Relaxed point defects in Cr5N6 (P63/mcm)

Each is one defect in a periodic cell, named by the atoms that it adds and removes. Nearby atoms may have rearranged, and its site needn't be the most stable one. Unless it was free, the lattice is the bulk crystal's, which may come from another functional.

One interstitial Ga atom (Cr40GaN48, net moment 3 μB), relaxed in r2SCAN with the lattice free:
89
Lattice="4.7368 -8.2264 0.0007 14.2102 -8.2265 0.0014 4.7377 -16.4531 10.0266" pbc="T T T"
N 15.02 -15.11 1.238
N 10.275 -9.664 1.243
N 17.337 -16.489 1.312
N 12.65 -13.797 1.315
N 10.211 -12.408 1.323
N 14.948 -12.373 1.313
N 7.922 -10.95 1.316
N 12.667 -10.944 1.322
N 5.55 -9.694 1.313
N 7.887 -8.256 1.252
N 5.555 -6.836 1.327
N 3.196 -5.577 1.321
Cr 18.185 -17.828 2.508
Cr 15.778 -16.491 2.51
Cr 13.432 -15.131 2.516
Cr 11.068 -13.72 2.514
Cr 15.809 -13.707 2.49
Cr 8.646 -12.383 2.513
Cr 13.386 -12.367 2.499
Cr 6.333 -11.032 2.495
Cr 11.074 -11.047 2.492
Cr 8.699 -9.619 2.524
Cr 6.289 -8.26 2.482
Cr 3.976 -6.923 2.506
N 17.394 -19.169 3.687
N 15.038 -17.928 3.669
N 12.579 -16.489 3.673
N 10.295 -15.06 3.694
N 15.031 -15.045 3.673
N 7.922 -13.809 3.685
N 12.661 -13.8 3.692
N 5.475 -12.369 3.681
N 10.21 -12.375 3.688
N 7.913 -10.948 3.694
N 5.565 -9.69 3.68
N 3.117 -8.259 3.695
Cr 18.955 -21.978 4.995
Cr 14.218 -19.243 5.004
Cr 11.846 -17.867 5.001
Cr 16.582 -17.871 5.002
Cr 7.109 -15.123 5.001
Cr 11.845 -15.137 5.001
Cr 9.472 -13.751 5.008
Cr 4.736 -11.016 4.998
N 20.574 -24.711 6.307
N 18.131 -23.287 6.309
N 15.767 -22.026 6.311
N 13.479 -20.595 6.322
N 18.217 -20.601 6.315
N 11.04 -19.175 6.308
N 15.771 -19.168 6.316
N 8.653 -17.928 6.333
N 13.388 -17.916 6.321
N 11.111 -16.49 6.33
N 8.659 -15.044 6.33
N 6.294 -13.809 6.317
Cr 19.717 -26.054 7.496
Cr 17.4 -24.713 7.521
Cr 14.996 -23.359 7.487
Cr 12.618 -21.933 7.512
Cr 17.359 -21.946 7.489
Cr 10.306 -20.61 7.489
Cr 15.042 -20.593 7.505
Cr 7.881 -19.273 7.51
Cr 12.62 -19.258 7.507
Cr 10.255 -17.847 7.479
Cr 7.913 -16.491 7.492
Cr 5.503 -15.149 7.496
N 20.5 -27.395 8.681
N 18.14 -26.147 8.689
N 18.135 -23.29 8.675
N 11.019 -22.028 8.681
N 15.777 -22.024 8.688
N 8.742 -20.635 8.68
N 13.48 -20.599 8.69
N 11.032 -19.177 8.686
N 6.354 -16.489 8.69
N 15.804 -24.712 8.751
N 13.407 -23.337 8.765
N 8.68 -17.89 8.758
Cr 21.406 -31.502 10.02
Cr 18.951 -30.116 10.015
Cr 18.95 -27.454 10.014
Cr 16.669 -26.099 10.022
Cr 14.214 -24.726 10.015
Cr 11.76 -23.276 10.01
Cr 9.478 -22.021 10.014
Ga 9.477 -19.364 10.015
Cr 7.022 -17.872 10.007
